Relaxed surfaces of ZrMo2O8 (P-3m1)

Miller indices refer to the conventional cell with roughly a = 5.8 Å, c = 6.1 Å. A slab's termination, or an adsorbate's site, needn't be the most stable one. Unless it was free, the lattice is the bulk crystal's, which may come from another functional.

A (0001) slab (4 Mo, 16 O and 2 Zr atoms), relaxed in r2SCAN:
22
Lattice="5.8782 0 0 -2.9391 5.0907 0 0 0 28.1164" pbc="T T F"
O 2.939 1.697 7.511
Mo 2.939 1.697 9.189
O 1.47 0.849 9.78
O 4.408 0.849 9.78
O 2.939 3.393 9.78
Zr 0 0 10.974
O 0 1.711 12.164
O -1.457 4.235 12.164
O 1.457 4.235 12.164
Mo 0 3.394 12.768
O 2.939 1.697 13.648
O 0 3.394 14.468
Mo 2.939 1.697 15.349
O 1.482 0.856 15.953
O 4.396 0.856 15.953
O 2.939 3.379 15.953
Zr 0 0 17.143
O 0 1.698 18.336
O -1.469 4.242 18.336
O 1.469 4.242 18.336
Mo 0 3.394 18.927
O 0 3.394 20.606
